Relaxed structures: F-43m TmNiSb(110) on F-43m ZnSe(110)

3 cells of TmNiSb(110) on 4 of ZnSe(110), with [1-1-2] along [1-10]; the film is strained by +4.6% and +4.6% in the plane and −2.9% along its normal. The learned potential PET-MAD placed the film on the substrate, for up to three pairs of terminations. DFT then relaxed up to 6 Å on each side of the interface, with the rest of the substrate held and the rest of the film rigid, and the same atoms of each slab alone.

The interface (30 Ni, 30 Sb, 40 Se, 30 Tm and 40 Zn atoms), relaxed in r2SCAN+rVV10:
170
Lattice="7.9828 0 0 0 11.2894 0 0 0 53.76" pbc="T T F"
Se 3.988 4.357 6.926
Se 7.98 4.357 6.926
Se 3.988 10.001 6.926
Se 7.98 10.001 6.926
Zn 1.991 3.236 7.559
Zn 5.983 3.236 7.559
Zn 1.991 8.88 7.559
Zn 5.983 8.88 7.559
Zn 0.001 5.633 8.995
Zn 3.992 5.633 8.995
Zn 0.001 11.277 8.995
Zn 3.992 11.277 8.995
Se 1.995 1.408 9.097
Se 5.987 1.408 9.097
Se 1.995 7.052 9.097
Se 5.987 7.052 9.097
Zn 1.997 2.833 11.095
Zn 5.989 2.833 11.095
Se 0.001 4.252 11.051
Se 3.992 4.252 11.051
Zn 1.997 8.478 11.095
Zn 5.989 8.478 11.095
Se 0.001 9.897 11.051
Se 3.992 9.897 11.051
Zn 0 0 13.065
Zn 3.991 0 13.065
Se 1.996 1.411 13.065
Se 5.987 1.411 13.065
Zn 0 5.645 13.065
Zn 3.991 5.645 13.065
Se 1.996 7.056 13.065
Se 5.987 7.056 13.065
Zn 1.996 2.822 15.06
Zn 5.987 2.822 15.06
Se 0 4.234 15.06
Se 3.991 4.234 15.06
Zn 1.996 8.467 15.06
Zn 5.987 8.467 15.06
Se 0 9.878 15.06
Se 3.991 9.878 15.06
Zn 0 0 17.056
Zn 3.991 0 17.056
Se 1.996 1.411 17.056
Se 5.987 1.411 17.056
Zn 0 5.645 17.056
Zn 3.991 5.645 17.056
Se 1.996 7.056 17.056
Se 5.987 7.056 17.056
Zn 1.996 2.822 19.052
Zn 5.987 2.822 19.052
Se 0 4.234 19.052
Se 3.991 4.234 19.052
Zn 1.996 8.467 19.052
Zn 5.987 8.467 19.052
Se 0 9.878 19.052
Se 3.991 9.878 19.052
Zn 3.985 0.043 21.022
Se 1.997 7.026 21.04
Se 6.034 7.043 20.962
Zn 0.042 0.029 21.059
Se 5.99 1.404 21.072
Se 2.012 1.462 21.081
Zn 0.018 5.601 21.077
Zn 4.015 5.648 21.059
Zn 6.089 8.729 22.7
Se 3.943 9.88 23.004
Zn 5.945 2.737 23.136
Zn 1.994 2.903 23.061
Se 7.907 4.165 23.059
Se 4.011 4.269 23.086
Zn 1.954 8.371 23.072
Se 0.145 10.043 23.153
Se 5.909 7.169 24.541
Zn 3.786 5.884 24.938
Se 6.125 1.225 25.132
Se 1.609 6.994 25.064
Zn 7.591 5.391 25.184
Zn 0.421 0.146 25.292
Se 2.387 1.981 25.348
Zn 4.753 9.399 25.281
Tm 1.614 4.236 27.05
Tm 4.142 0.446 27.06
Tm 6.832 7.735 27.117
Ni 1.33 1.207 27.372
Ni 4.078 9.027 27.449
Sb 1.616 9.841 27.399
Sb 7.012 2.405 27.478
Ni 6.936 4.931 27.46
Sb 4.351 5.921 27.489
Ni 5.487 1.27 29.351
Sb 2.78 2.192 29.375
Ni 2.813 4.984 29.41
Sb 0.199 5.937 29.41
Tm 2.778 7.791 29.429
Ni 0.173 8.781 29.362
Sb 5.502 9.745 29.379
Tm 0.077 0.258 29.469
Tm 5.409 4.009 29.526
Tm 4.132 0.295 31.517
Tm 1.469 4.053 31.547
Tm 6.795 7.819 31.516
Ni 1.519 1.25 31.557
Sb 6.823 2.19 31.57
Ni 6.835 5.033 31.588
Sb 4.15 5.961 31.573
Ni 4.17 8.796 31.555
Sb 1.508 9.715 31.554
Tm 0.136 0.288 33.682
Ni 5.5 1.258 33.681
Sb 2.829 2.191 33.681
Tm 5.458 4.051 33.682
Ni 2.84 5.021 33.681
Sb 0.168 5.954 33.681
Tm 2.797 7.815 33.682
Ni 0.179 8.784 33.681
Sb 5.49 9.718 33.681
Tm 4.127 0.288 35.821
Ni 1.509 1.258 35.821
Sb 6.82 2.191 35.82
Tm 1.466 4.051 35.821
Ni 6.831 5.021 35.821
Sb 4.16 5.954 35.82
Tm 6.788 7.815 35.821
Ni 4.17 8.784 35.821
Sb 1.499 9.718 35.82
Tm 0.136 0.288 37.961
Ni 5.5 1.258 37.96
Sb 2.829 2.191 37.959
Tm 5.458 4.051 37.961
Ni 2.84 5.021 37.96
Sb 0.168 5.954 37.959
Tm 2.797 7.815 37.961
Ni 0.179 8.784 37.96
Sb 5.49 9.718 37.959
Tm 4.127 0.288 40.1
Ni 1.509 1.258 40.1
Sb 6.82 2.191 40.099
Tm 1.466 4.051 40.1
Ni 6.831 5.021 40.1
Sb 4.16 5.954 40.099
Tm 6.788 7.815 40.1
Ni 4.17 8.784 40.1
Sb 1.499 9.718 40.099
Tm 0.136 0.288 42.24
Ni 5.5 1.258 42.239
Sb 2.829 2.191 42.238
Tm 5.458 4.051 42.24
Ni 2.84 5.021 42.239
Sb 0.168 5.954 42.238
Tm 2.797 7.815 42.24
Ni 0.179 8.784 42.239
Sb 5.49 9.718 42.238
Tm 4.123 0.286 44.429
Ni 1.485 1.243 44.438
Sb 6.822 2.195 44.45
Tm 1.462 4.049 44.429
Ni 6.807 5.006 44.438
Sb 4.162 5.958 44.45
Tm 6.784 7.812 44.429
Ni 4.146 8.77 44.438
Sb 1.501 9.721 44.45
Ni 5.437 1.223 46.428
Ni 2.776 4.986 46.428
Ni 0.116 8.749 46.428
Tm 0.158 0.308 46.603
Tm 5.48 4.071 46.603
Tm 2.819 7.834 46.603
Sb 2.879 2.231 46.674
Sb 0.218 5.994 46.674
Sb 5.54 9.758 46.674

The strained slab of F-43m TmNiSb(110) alone (30 Ni, 30 Sb and 30 Tm atoms), relaxed in r2SCAN+rVV10:
90
Lattice="7.9828 0 0 0 11.2894 0 0 0 33.6" pbc="T T F"
Sb 6.899 2.302 7.146
Sb 4.238 6.065 7.146
Sb 1.577 9.829 7.146
Tm 4.156 0.362 7.271
Tm 1.494 4.125 7.271
Tm 6.816 7.888 7.271
Ni 1.524 1.324 7.417
Ni 6.846 5.088 7.417
Ni 4.186 8.85 7.417
Tm 0.162 0.359 9.321
Ni 5.477 1.291 9.336
Sb 2.881 2.283 9.331
Tm 5.484 4.122 9.321
Ni 2.816 5.054 9.336
Sb 0.22 6.046 9.331
Tm 2.823 7.885 9.321
Ni 0.155 8.817 9.336
Sb 5.542 9.809 9.331
Tm 4.159 0.361 11.475
Ni 1.556 1.341 11.48
Sb 6.852 2.268 11.471
Tm 1.498 4.124 11.475
Ni 6.878 5.104 11.48
Sb 4.191 6.031 11.471
Tm 6.82 7.888 11.475
Ni 4.217 8.867 11.48
Sb 1.53 9.794 11.471
Tm 0.175 0.368 13.608
Ni 5.54 1.337 13.608
Sb 2.869 2.271 13.607
Tm 5.497 4.131 13.608
Ni 2.879 5.101 13.608
Sb 0.208 6.034 13.607
Tm 2.836 7.894 13.608
Ni 0.218 8.864 13.608
Sb 5.53 9.797 13.607
Tm 4.167 0.368 15.748
Ni 1.549 1.337 15.748
Sb 6.86 2.271 15.747
Tm 1.506 4.131 15.748
Ni 6.87 5.101 15.748
Sb 4.199 6.034 15.747
Tm 6.828 7.894 15.748
Ni 4.21 8.864 15.748
Sb 1.538 9.797 15.747
Tm 0.175 0.368 17.887
Ni 5.54 1.337 17.887
Sb 2.869 2.271 17.886
Tm 5.497 4.131 17.887
Ni 2.879 5.101 17.887
Sb 0.208 6.034 17.886
Tm 2.836 7.894 17.887
Ni 0.218 8.864 17.887
Sb 5.53 9.797 17.886
Tm 4.167 0.368 20.027
Ni 1.549 1.337 20.027
Sb 6.86 2.271 20.026
Tm 1.506 4.131 20.027
Ni 6.87 5.101 20.027
Sb 4.199 6.034 20.026
Tm 6.828 7.894 20.027
Ni 4.21 8.864 20.027
Sb 1.538 9.797 20.026
Tm 0.175 0.368 22.166
Ni 5.54 1.337 22.166
Sb 2.869 2.271 22.165
Tm 5.497 4.131 22.166
Ni 2.879 5.101 22.166
Sb 0.208 6.034 22.165
Tm 2.836 7.894 22.166
Ni 0.218 8.864 22.166
Sb 5.53 9.797 22.165
Tm 4.162 0.365 24.356
Ni 1.524 1.323 24.365
Sb 6.862 2.275 24.376
Tm 1.501 4.129 24.356
Ni 6.846 5.086 24.365
Sb 4.201 6.038 24.376
Tm 6.823 7.892 24.356
Ni 4.185 8.849 24.365
Sb 1.54 9.801 24.376
Ni 5.477 1.303 26.355
Ni 2.816 5.066 26.355
Ni 0.155 8.829 26.355
Tm 0.198 0.387 26.53
Tm 5.52 4.15 26.53
Tm 2.859 7.914 26.53
Sb 2.919 2.311 26.601
Sb 0.258 6.074 26.601
Sb 5.58 9.837 26.601
